Relaxed crystal structures

HfSn (P213), relaxed in PBEsol:
{"group": "P2_13", "cell": {"a": 5.596}, "sites": [["Hf", "4a", 0.1062, 0.1062, 0.1062], ["Sn", "4a", 0.4063, 0.4063, 0.4063]]}
